Relaxed structures from a DFT study of CH3 adsorbed on Ir(111) precovered with 1.9 (MeCp) per nm²

They can include metastable forms and reference structures, such as a clean host or a free molecule. Learned potentials proposed many of the starting structures, and made any amorphous part.

A slab (C19H24Ir150), relaxed in rev-vdW-DF2 with the first 100 atoms held:
193
Lattice="13.643 0 0 -6.8215 11.8152 0 0 0 27.5" pbc="T T F"
Ir 1.364 0.788 6
Ir 4.093 0.788 6
Ir 6.821 0.788 6
Ir 9.55 0.788 6
Ir 12.279 0.788 6
Ir 0 3.151 6
Ir 2.729 3.151 6
Ir 5.457 3.151 6
Ir 8.186 3.151 6
Ir 10.914 3.151 6
Ir -1.364 5.514 6
Ir 1.364 5.514 6
Ir 4.093 5.514 6
Ir 6.822 5.514 6
Ir 9.55 5.514 6
Ir -2.729 7.877 6
Ir 0 7.877 6
Ir 2.729 7.877 6
Ir 5.457 7.877 6
Ir 8.186 7.877 6
Ir -4.093 10.24 6
Ir -1.364 10.24 6
Ir 1.364 10.24 6
Ir 4.093 10.24 6
Ir 6.822 10.24 6
Ir 0 0 8.228
Ir 2.729 0 8.228
Ir 5.457 0 8.228
Ir 8.186 0 8.228
Ir 10.914 0 8.228
Ir -1.364 2.363 8.228
Ir 1.364 2.363 8.228
Ir 4.093 2.363 8.228
Ir 6.822 2.363 8.228
Ir 9.55 2.363 8.228
Ir -2.729 4.726 8.228
Ir 0 4.726 8.228
Ir 2.729 4.726 8.228
Ir 5.457 4.726 8.228
Ir 8.186 4.726 8.228
Ir -4.093 7.089 8.228
Ir -1.364 7.089 8.228
Ir 1.364 7.089 8.228
Ir 4.093 7.089 8.228
Ir 6.821 7.089 8.228
Ir -5.457 9.452 8.228
Ir -2.729 9.452 8.228
Ir 0 9.452 8.228
Ir 2.729 9.452 8.228
Ir 5.457 9.452 8.228
Ir 0 1.575 10.456
Ir 2.729 1.575 10.456
Ir 5.457 1.575 10.456
Ir 8.186 1.575 10.456
Ir 10.914 1.575 10.456
Ir -1.364 3.938 10.456
Ir 1.364 3.938 10.456
Ir 4.093 3.938 10.456
Ir 6.822 3.938 10.456
Ir 9.55 3.938 10.456
Ir -2.729 6.301 10.456
Ir 0 6.301 10.456
Ir 2.729 6.301 10.456
Ir 5.457 6.301 10.456
Ir 8.186 6.301 10.456
Ir -4.093 8.665 10.456
Ir -1.364 8.665 10.456
Ir 1.364 8.665 10.456
Ir 4.093 8.665 10.456
Ir 6.821 8.665 10.456
Ir -5.457 11.027 10.456
Ir -2.729 11.027 10.456
Ir 0 11.027 10.456
Ir 2.729 11.027 10.456
Ir 5.457 11.027 10.456
Ir 1.364 0.788 12.684
Ir 4.093 0.788 12.684
Ir 6.821 0.788 12.684
Ir 9.55 0.788 12.684
Ir 12.279 0.788 12.684
Ir 0 3.151 12.684
Ir 2.729 3.151 12.684
Ir 5.457 3.151 12.684
Ir 8.186 3.151 12.684
Ir 10.914 3.151 12.684
Ir -1.364 5.514 12.684
Ir 1.364 5.514 12.684
Ir 4.093 5.514 12.684
Ir 6.822 5.514 12.684
Ir 9.55 5.514 12.684
Ir -2.729 7.877 12.684
Ir 0 7.877 12.684
Ir 2.729 7.877 12.684
Ir 5.457 7.877 12.684
Ir 8.186 7.877 12.684
Ir -4.093 10.24 12.684
Ir -1.364 10.24 12.684
Ir 1.364 10.24 12.684
Ir 4.093 10.24 12.684
Ir 6.822 10.24 12.684
Ir 2.72 0.013 14.912
Ir 5.45 0.006 14.895
Ir 8.187 -0.001 14.891
Ir -1.366 2.366 14.89
Ir 1.378 2.355 14.907
Ir 4.087 2.366 14.912
Ir 6.811 2.365 14.893
Ir 9.548 2.377 14.907
Ir -0.006 4.737 14.905
Ir 2.742 4.716 14.91
Ir 5.443 4.727 14.911
Ir 8.195 4.724 14.905
Ir 10.898 4.737 14.932
Ir -4.079 7.08 14.902
Ir -1.37 7.091 14.913
Ir 1.358 7.085 14.902
Ir 4.09 7.103 14.911
Ir 6.821 7.097 14.905
Ir -2.719 9.447 14.907
Ir -0.018 9.445 14.91
Ir 2.74 9.443 14.908
Ir 8.178 9.448 14.904
Ir 5.452 9.453 14.911
Ir 4.105 11.807 14.904
Ir 6.809 11.811 14.906
Ir 1.332 3.951 17.048
Ir 6.837 3.955 17.045
Ir -4.118 8.674 17.043
Ir 1.375 8.674 17.05
Ir -2.735 11.019 17.047
Ir 2.696 11.053 17.041
Ir -0.023 1.589 17.069
Ir 5.481 1.557 17.149
Ir 8.18 1.557 17.061
Ir 10.917 1.588 17.064
Ir -1.363 3.899 17.055
Ir 2.718 6.308 17.065
Ir 5.463 6.289 17.059
Ir 8.177 6.298 17.061
Ir -5.447 11.031 17.055
Ir 0.008 11.045 17.067
Ir 9.519 3.914 17.227
Ir 0.029 6.293 17.151
Ir 6.845 8.65 17.169
Ir 2.706 1.561 17.274
Ir 4.103 3.961 17.274
Ir -2.74 6.292 17.263
Ir 4.069 8.649 17.273
Ir -1.358 8.704 17.267
Ir 5.458 11.057 17.269
C 4.991 1.813 19.211
C -1.827 6.039 19.249
C -0.443 6.615 19.206
C 6.332 8.95 19.22
C 3.586 1.276 19.257
C 2.639 2.358 19.31
C 4.807 3.304 19.26
C 3.408 3.635 19.313
C 9.397 3.8 19.342
C -2.808 7.089 19.305
C -0.669 8.102 19.251
C -2.079 8.387 19.305
C 4.938 8.387 19.263
C 3.971 9.451 19.307
C 6.12 10.438 19.263
C 4.715 10.742 19.306
H 8.528 3.198 19.641
H 3.391 0.284 19.671
H 10.305 3.318 19.737
H 5.595 3.945 19.661
H -1.99 5.04 19.655
H 4.759 7.392 19.679
H 0.094 8.767 19.662
H 2.978 9.367 19.749
H 6.89 11.094 19.676
H 4.291 11.648 19.741
H 1.645 2.287 19.756
H 3.01 4.542 19.769
H 9.287 4.806 19.77
H -3.794 6.987 19.758
H -2.509 9.286 19.75
H 6.044 0.119 20.052
H 6.975 1.628 20.076
H 0.637 4.963 20.09
H 1.545 6.499 20.057
H 7.429 7.296 20.088
H 8.306 8.849 20.099
C 5.967 1.207 20.201
C 0.548 6.054 20.206
C 7.316 8.383 20.224
H 5.633 1.399 21.238
H 0.217 6.269 21.241
H 6.969 8.574 21.257

A slab (C19H24Ir150), relaxed in rev-vdW-DF2 with the first 100 atoms held:
193
Lattice="13.643 0 0 -6.8215 11.8152 0 0 0 27.5" pbc="T T F"
Ir 1.364 0.788 6
Ir 4.093 0.788 6
Ir 6.821 0.788 6
Ir 9.55 0.788 6
Ir 12.279 0.788 6
Ir 0 3.151 6
Ir 2.729 3.151 6
Ir 5.457 3.151 6
Ir 8.186 3.151 6
Ir 10.914 3.151 6
Ir -1.364 5.514 6
Ir 1.364 5.514 6
Ir 4.093 5.514 6
Ir 6.822 5.514 6
Ir 9.55 5.514 6
Ir -2.729 7.877 6
Ir 0 7.877 6
Ir 2.729 7.877 6
Ir 5.457 7.877 6
Ir 8.186 7.877 6
Ir -4.093 10.24 6
Ir -1.364 10.24 6
Ir 1.364 10.24 6
Ir 4.093 10.24 6
Ir 6.822 10.24 6
Ir 0 0 8.228
Ir 2.729 0 8.228
Ir 5.457 0 8.228
Ir 8.186 0 8.228
Ir 10.914 0 8.228
Ir -1.364 2.363 8.228
Ir 1.364 2.363 8.228
Ir 4.093 2.363 8.228
Ir 6.822 2.363 8.228
Ir 9.55 2.363 8.228
Ir -2.729 4.726 8.228
Ir 0 4.726 8.228
Ir 2.729 4.726 8.228
Ir 5.457 4.726 8.228
Ir 8.186 4.726 8.228
Ir -4.093 7.089 8.228
Ir -1.364 7.089 8.228
Ir 1.364 7.089 8.228
Ir 4.093 7.089 8.228
Ir 6.821 7.089 8.228
Ir -5.457 9.452 8.228
Ir -2.729 9.452 8.228
Ir 0 9.452 8.228
Ir 2.729 9.452 8.228
Ir 5.457 9.452 8.228
Ir 0 1.575 10.456
Ir 2.729 1.575 10.456
Ir 5.457 1.575 10.456
Ir 8.186 1.575 10.456
Ir 10.914 1.575 10.456
Ir -1.364 3.938 10.456
Ir 1.364 3.938 10.456
Ir 4.093 3.938 10.456
Ir 6.822 3.938 10.456
Ir 9.55 3.938 10.456
Ir -2.729 6.301 10.456
Ir 0 6.301 10.456
Ir 2.729 6.301 10.456
Ir 5.457 6.301 10.456
Ir 8.186 6.301 10.456
Ir -4.093 8.665 10.456
Ir -1.364 8.665 10.456
Ir 1.364 8.665 10.456
Ir 4.093 8.665 10.456
Ir 6.821 8.665 10.456
Ir -5.457 11.027 10.456
Ir -2.729 11.027 10.456
Ir 0 11.027 10.456
Ir 2.729 11.027 10.456
Ir 5.457 11.027 10.456
Ir 1.364 0.788 12.684
Ir 4.093 0.788 12.684
Ir 6.821 0.788 12.684
Ir 9.55 0.788 12.684
Ir 12.279 0.788 12.684
Ir 0 3.151 12.684
Ir 2.729 3.151 12.684
Ir 5.457 3.151 12.684
Ir 8.186 3.151 12.684
Ir 10.914 3.151 12.684
Ir -1.364 5.514 12.684
Ir 1.364 5.514 12.684
Ir 4.093 5.514 12.684
Ir 6.822 5.514 12.684
Ir 9.55 5.514 12.684
Ir -2.729 7.877 12.684
Ir 0 7.877 12.684
Ir 2.729 7.877 12.684
Ir 5.457 7.877 12.684
Ir 8.186 7.877 12.684
Ir -4.093 10.24 12.684
Ir -1.364 10.24 12.684
Ir 1.364 10.24 12.684
Ir 4.093 10.24 12.684
Ir 6.822 10.24 12.684
Ir -0.001 0.001 14.912
Ir 8.185 -0.001 14.911
Ir -1.354 2.356 14.919
Ir 1.348 2.351 14.9
Ir 4.091 2.364 14.9
Ir 6.844 2.351 14.905
Ir 9.541 2.355 14.916
Ir -2.729 4.736 14.905
Ir 0.002 4.725 14.882
Ir 2.73 4.749 14.902
Ir 5.457 4.748 14.9
Ir 8.188 4.724 14.882
Ir -4.084 7.085 14.904
Ir -1.373 7.085 14.905
Ir 1.377 7.084 14.918
Ir 4.093 7.09 14.912
Ir 6.808 7.085 14.918
Ir -5.46 9.467 14.917
Ir -2.726 9.452 14.882
Ir 0.002 9.464 14.916
Ir 2.734 9.455 14.917
Ir 5.454 9.454 14.916
Ir -4.114 11.803 14.904
Ir -1.345 11.805 14.902
Ir 4.092 11.809 14.917
Ir 2.757 1.597 17.042
Ir 5.424 1.59 17.039
Ir 10.911 1.617 17.041
Ir 4.097 3.904 17.041
Ir 1.33 8.641 17.041
Ir 6.86 8.646 17.043
Ir 1.343 3.948 17.062
Ir -1.359 3.962 17.069
Ir 6.838 3.953 17.057
Ir 9.543 3.961 17.074
Ir -0.016 6.284 17.07
Ir 8.199 6.286 17.067
Ir -4.073 8.662 17.068
Ir -1.387 8.658 17.072
Ir 4.092 8.667 17.128
Ir -2.729 11.006 17.057
Ir 2.729 11.027 17.126
Ir 5.454 11.028 17.127
Ir -0.005 1.611 17.28
Ir 8.183 1.616 17.303
Ir -2.732 6.304 17.255
Ir 2.691 6.285 17.303
Ir 5.485 6.285 17.284
Ir -5.424 11.009 17.306
Ir -0.032 11.012 17.281
C 4.105 8.118 19.18
C 2.245 11.29 19.178
C 5.921 11.316 19.18
C 8.878 0.955 19.279
C 12.947 0.983 19.266
C 0.711 1.271 19.32
C 4.833 5.838 19.321
C 2.917 7.214 19.28
C 5.286 7.202 19.268
C 0.861 10.725 19.266
C 7.298 10.739 19.281
C -0.094 11.799 19.319
C 7.476 1.282 19.363
C 3.336 5.837 19.366
C -2.736 6.305 19.372
C -5.361 11.789 19.366
H 9.652 1.603 19.697
H 12.182 1.648 19.672
H -1.877 5.721 19.736
H 9.974 5.852 19.736
H -2.66 7.339 19.737
H 6.244 7.533 19.673
H 1.969 7.561 19.698
H 0.669 9.73 19.671
H 7.47 9.745 19.699
H 1.129 2.171 19.773
H 5.403 5.027 19.776
H 4.113 9.003 19.829
H 3.008 10.841 19.826
H 5.151 10.882 19.829
H -1.081 11.711 19.775
H 3.454 0.639 19.872
H 5.903 2.676 19.872
H 2.914 3.778 19.87
H 7.554 3.331 20.05
H 1.522 4.881 20.049
H -3.626 10.697 20.05
C 6.934 2.431 20.172
C 2.611 4.793 20.172
C -4.095 11.684 20.173
H 2.491 0.016 21.243
H 6.926 2.152 21.242
H 2.857 4.923 21.242

A slab (C19H24Ir150), relaxed in rev-vdW-DF2 with the first 100 atoms held:
193
Lattice="13.643 0 0 -6.8215 11.8152 0 0 0 27.5" pbc="T T F"
Ir 1.364 0.788 6
Ir 4.093 0.788 6
Ir 6.821 0.788 6
Ir 9.55 0.788 6
Ir 12.279 0.788 6
Ir 0 3.151 6
Ir 2.729 3.151 6
Ir 5.457 3.151 6
Ir 8.186 3.151 6
Ir 10.914 3.151 6
Ir -1.364 5.514 6
Ir 1.364 5.514 6
Ir 4.093 5.514 6
Ir 6.822 5.514 6
Ir 9.55 5.514 6
Ir -2.729 7.877 6
Ir 0 7.877 6
Ir 2.729 7.877 6
Ir 5.457 7.877 6
Ir 8.186 7.877 6
Ir -4.093 10.24 6
Ir -1.364 10.24 6
Ir 1.364 10.24 6
Ir 4.093 10.24 6
Ir 6.822 10.24 6
Ir 0 0 8.228
Ir 2.729 0 8.228
Ir 5.457 0 8.228
Ir 8.186 0 8.228
Ir 10.914 0 8.228
Ir -1.364 2.363 8.228
Ir 1.364 2.363 8.228
Ir 4.093 2.363 8.228
Ir 6.822 2.363 8.228
Ir 9.55 2.363 8.228
Ir -2.729 4.726 8.228
Ir 0 4.726 8.228
Ir 2.729 4.726 8.228
Ir 5.457 4.726 8.228
Ir 8.186 4.726 8.228
Ir -4.093 7.089 8.228
Ir -1.364 7.089 8.228
Ir 1.364 7.089 8.228
Ir 4.093 7.089 8.228
Ir 6.821 7.089 8.228
Ir -5.457 9.452 8.228
Ir -2.729 9.452 8.228
Ir 0 9.452 8.228
Ir 2.729 9.452 8.228
Ir 5.457 9.452 8.228
Ir 0 1.575 10.456
Ir 2.729 1.575 10.456
Ir 5.457 1.575 10.456
Ir 8.186 1.575 10.456
Ir 10.914 1.575 10.456
Ir -1.364 3.938 10.456
Ir 1.364 3.938 10.456
Ir 4.093 3.938 10.456
Ir 6.822 3.938 10.456
Ir 9.55 3.938 10.456
Ir -2.729 6.301 10.456
Ir 0 6.301 10.456
Ir 2.729 6.301 10.456
Ir 5.457 6.301 10.456
Ir 8.186 6.301 10.456
Ir -4.093 8.665 10.456
Ir -1.364 8.665 10.456
Ir 1.364 8.665 10.456
Ir 4.093 8.665 10.456
Ir 6.821 8.665 10.456
Ir -5.457 11.027 10.456
Ir -2.729 11.027 10.456
Ir 0 11.027 10.456
Ir 2.729 11.027 10.456
Ir 5.457 11.027 10.456
Ir 1.364 0.788 12.684
Ir 4.093 0.788 12.684
Ir 6.821 0.788 12.684
Ir 9.55 0.788 12.684
Ir 12.279 0.788 12.684
Ir 0 3.151 12.684
Ir 2.729 3.151 12.684
Ir 5.457 3.151 12.684
Ir 8.186 3.151 12.684
Ir 10.914 3.151 12.684
Ir -1.364 5.514 12.684
Ir 1.364 5.514 12.684
Ir 4.093 5.514 12.684
Ir 6.822 5.514 12.684
Ir 9.55 5.514 12.684
Ir -2.729 7.877 12.684
Ir 0 7.877 12.684
Ir 2.729 7.877 12.684
Ir 5.457 7.877 12.684
Ir 8.186 7.877 12.684
Ir -4.093 10.24 12.684
Ir -1.364 10.24 12.684
Ir 1.364 10.24 12.684
Ir 4.093 10.24 12.684
Ir 6.822 10.24 12.684
Ir 5.456 0.013 14.909
Ir 8.184 0.002 14.89
Ir 1.361 2.362 14.898
Ir 4.101 2.361 14.905
Ir 6.806 2.371 14.932
Ir 9.544 2.373 14.903
Ir 12.28 2.357 14.9
Ir -0.002 4.741 14.91
Ir 2.728 4.733 14.904
Ir 5.471 4.714 14.903
Ir 8.18 4.726 14.912
Ir 10.908 4.723 14.9
Ir -1.354 7.079 14.907
Ir 1.36 7.089 14.911
Ir 4.086 7.086 14.905
Ir 6.831 7.083 14.908
Ir 9.53 7.082 14.912
Ir 0.013 9.442 14.902
Ir 2.717 9.448 14.906
Ir -5.464 9.47 14.904
Ir -2.729 9.45 14.89
Ir 5.455 9.465 14.905
Ir -4.106 11.808 14.903
Ir 4.107 11.8 14.917
Ir 6.819 11.813 14.911
Ir 2.745 1.593 17.045
Ir -2.72 6.312 17.05
Ir 5.433 6.313 17.044
Ir -1.392 8.686 17.042
Ir 6.812 8.655 17.042
Ir 8.185 1.534 17.055
Ir -0.012 1.606 17.132
Ir 10.884 1.587 17.054
Ir -1.374 3.935 17.066
Ir 1.37 3.916 17.056
Ir 4.081 3.932 17.062
Ir 9.581 3.93 17.147
Ir -4.075 8.676 17.061
Ir 4.104 8.669 17.052
Ir -2.727 11.002 17.063
Ir 0.004 11.036 17.065
Ir 2.709 11.04 17.074
Ir 5.432 1.547 17.224
Ir 2.753 6.285 17.163
Ir 6.809 3.923 17.259
Ir -0.023 6.281 17.27
Ir 8.19 6.336 17.273
Ir 1.368 8.69 17.268
Ir -5.426 11.029 17.294
Ir 5.439 11.02 17.287
C -0.054 1.064 19.182
C 7.744 3.648 19.245
C 9.119 4.245 19.205
C 2.243 6.577 19.215
C 12.446 0.098 19.273
C 1.167 0.215 19.27
C 5.318 1.393 19.337
C 6.747 4.68 19.304
C 8.87 5.728 19.255
C 0.847 6.016 19.259
C 7.455 5.99 19.306
C -0.118 7.082 19.305
C 2.033 8.066 19.261
C 0.628 8.372 19.305
C 6.141 10.571 19.327
C -6.004 10.636 19.367
H 4.497 0.721 19.631
H 7.596 2.642 19.64
H 11.48 0.391 19.687
H 2.107 0.614 19.659
H 6.257 0.972 19.727
H 0.668 5.021 19.673
H 9.623 6.4 19.676
H -1.111 6.998 19.748
H 2.803 8.721 19.675
H 0.207 9.278 19.742
H -0.095 1.962 19.812
H 5.137 2.384 19.779
H 5.764 4.563 19.762
H 7.003 6.874 19.758
H 5.608 9.73 19.775
H 8.27 8.62 19.855
H 11.12 4.145 20.034
H 10.234 2.603 20.071
H 3.337 4.919 20.078
H 4.22 6.468 20.087
H -4.134 9.865 20.113
C 10.128 3.692 20.193
C 3.229 6.006 20.215
C -5.21 9.655 20.187
H 9.806 3.899 21.231
H -5.512 9.733 21.248
H 2.886 6.196 21.25

A slab (C19H24Ir150), relaxed in rev-vdW-DF2 with the first 100 atoms held:
193
Lattice="13.643 0 0 -6.8215 11.8152 0 0 0 27.5" pbc="T T F"
Ir 1.364 0.788 6
Ir 4.093 0.788 6
Ir 6.821 0.788 6
Ir 9.55 0.788 6
Ir 12.279 0.788 6
Ir 0 3.151 6
Ir 2.729 3.151 6
Ir 5.457 3.151 6
Ir 8.186 3.151 6
Ir 10.914 3.151 6
Ir -1.364 5.514 6
Ir 1.364 5.514 6
Ir 4.093 5.514 6
Ir 6.822 5.514 6
Ir 9.55 5.514 6
Ir -2.729 7.877 6
Ir 0 7.877 6
Ir 2.729 7.877 6
Ir 5.457 7.877 6
Ir 8.186 7.877 6
Ir -4.093 10.24 6
Ir -1.364 10.24 6
Ir 1.364 10.24 6
Ir 4.093 10.24 6
Ir 6.822 10.24 6
Ir 0 0 8.228
Ir 2.729 0 8.228
Ir 5.457 0 8.228
Ir 8.186 0 8.228
Ir 10.914 0 8.228
Ir -1.364 2.363 8.228
Ir 1.364 2.363 8.228
Ir 4.093 2.363 8.228
Ir 6.822 2.363 8.228
Ir 9.55 2.363 8.228
Ir -2.729 4.726 8.228
Ir 0 4.726 8.228
Ir 2.729 4.726 8.228
Ir 5.457 4.726 8.228
Ir 8.186 4.726 8.228
Ir -4.093 7.089 8.228
Ir -1.364 7.089 8.228
Ir 1.364 7.089 8.228
Ir 4.093 7.089 8.228
Ir 6.821 7.089 8.228
Ir -5.457 9.452 8.228
Ir -2.729 9.452 8.228
Ir 0 9.452 8.228
Ir 2.729 9.452 8.228
Ir 5.457 9.452 8.228
Ir 0 1.575 10.456
Ir 2.729 1.575 10.456
Ir 5.457 1.575 10.456
Ir 8.186 1.575 10.456
Ir 10.914 1.575 10.456
Ir -1.364 3.938 10.456
Ir 1.364 3.938 10.456
Ir 4.093 3.938 10.456
Ir 6.822 3.938 10.456
Ir 9.55 3.938 10.456
Ir -2.729 6.301 10.456
Ir 0 6.301 10.456
Ir 2.729 6.301 10.456
Ir 5.457 6.301 10.456
Ir 8.186 6.301 10.456
Ir -4.093 8.665 10.456
Ir -1.364 8.665 10.456
Ir 1.364 8.665 10.456
Ir 4.093 8.665 10.456
Ir 6.821 8.665 10.456
Ir -5.457 11.027 10.456
Ir -2.729 11.027 10.456
Ir 0 11.027 10.456
Ir 2.729 11.027 10.456
Ir 5.457 11.027 10.456
Ir 1.364 0.788 12.684
Ir 4.093 0.788 12.684
Ir 6.821 0.788 12.684
Ir 9.55 0.788 12.684
Ir 12.279 0.788 12.684
Ir 0 3.151 12.684
Ir 2.729 3.151 12.684
Ir 5.457 3.151 12.684
Ir 8.186 3.151 12.684
Ir 10.914 3.151 12.684
Ir -1.364 5.514 12.684
Ir 1.364 5.514 12.684
Ir 4.093 5.514 12.684
Ir 6.822 5.514 12.684
Ir 9.55 5.514 12.684
Ir -2.729 7.877 12.684
Ir 0 7.877 12.684
Ir 2.729 7.877 12.684
Ir 5.457 7.877 12.684
Ir 8.186 7.877 12.684
Ir -4.093 10.24 12.684
Ir -1.364 10.24 12.684
Ir 1.364 10.24 12.684
Ir 4.093 10.24 12.684
Ir 6.822 10.24 12.684
Ir 2.721 0.013 14.914
Ir 5.45 0.007 14.896
Ir 8.186 -0.001 14.893
Ir -1.366 2.364 14.89
Ir 1.378 2.354 14.907
Ir 4.087 2.366 14.912
Ir 6.811 2.365 14.894
Ir 9.547 2.376 14.908
Ir -0.006 4.733 14.902
Ir 2.74 4.718 14.905
Ir 5.442 4.728 14.911
Ir 8.195 4.724 14.905
Ir 10.898 4.735 14.931
Ir -4.076 7.079 14.904
Ir -1.37 7.09 14.911
Ir 1.36 7.089 14.897
Ir 4.089 7.103 14.91
Ir 6.823 7.097 14.905
Ir -2.713 9.443 14.913
Ir -0.019 9.446 14.911
Ir 2.738 9.444 14.908
Ir 8.179 9.449 14.904
Ir 5.453 9.453 14.911
Ir 4.105 11.806 14.905
Ir 6.809 11.809 14.906
Ir 1.332 3.948 17.045
Ir 6.836 3.957 17.044
Ir -4.116 8.67 17.045
Ir 1.371 8.675 17.05
Ir -2.733 11.018 17.049
Ir 2.695 11.053 17.042
Ir -0.023 1.586 17.069
Ir 8.179 1.557 17.062
Ir 10.916 1.586 17.064
Ir -1.365 3.894 17.052
Ir 0.028 6.289 17.122
Ir 2.717 6.31 17.062
Ir 5.464 6.291 17.056
Ir 8.18 6.298 17.063
Ir -5.445 11.03 17.057
Ir 0.004 11.045 17.071
Ir 5.483 1.566 17.156
Ir 9.519 3.914 17.226
Ir 6.844 8.646 17.171
Ir 2.711 1.558 17.276
Ir 4.099 3.967 17.265
Ir -2.74 6.298 17.27
Ir 4.065 8.65 17.266
Ir -1.362 8.704 17.306
Ir 5.461 11.053 17.271
C 4.992 1.871 19.216
C -0.423 6.56 19.172
C 6.311 8.924 19.221
C 3.597 1.308 19.264
C 2.629 2.37 19.306
C 4.777 3.36 19.255
C 3.372 3.662 19.3
C 9.401 3.799 19.34
C -1.799 5.99 19.251
C -2.762 7.055 19.322
C -0.616 8.036 19.272
C 4.908 8.382 19.257
C 3.959 9.461 19.3
C 6.121 10.416 19.267
C 4.721 10.741 19.306
C -2.018 8.355 19.374
H 8.523 3.212 19.64
H -1.976 4.986 19.637
H 3.416 0.319 19.686
H 1.636 2.284 19.75
H 10.3 3.301 19.733
H 5.55 4.017 19.662
H 2.95 4.567 19.741
H 4.714 7.391 19.675
H 0.163 8.686 19.678
H 2.962 9.389 19.736
H 6.9 11.06 19.68
H 4.308 11.651 19.744
H 9.308 4.806 19.771
H 0.353 6.103 19.798
H -3.745 6.96 19.786
H -3.519 9.843 19.854
H 6.18 0.249 20.04
H 6.96 1.833 20.119
H 7.365 7.24 20.082
H 8.27 8.773 20.131
C 5.993 1.319 20.212
C 7.271 8.328 20.231
C -2.538 9.491 20.21
H -1.842 10.338 20.19
H 5.625 1.454 21.247
H 6.91 8.509 21.262
H -2.649 9.155 21.258
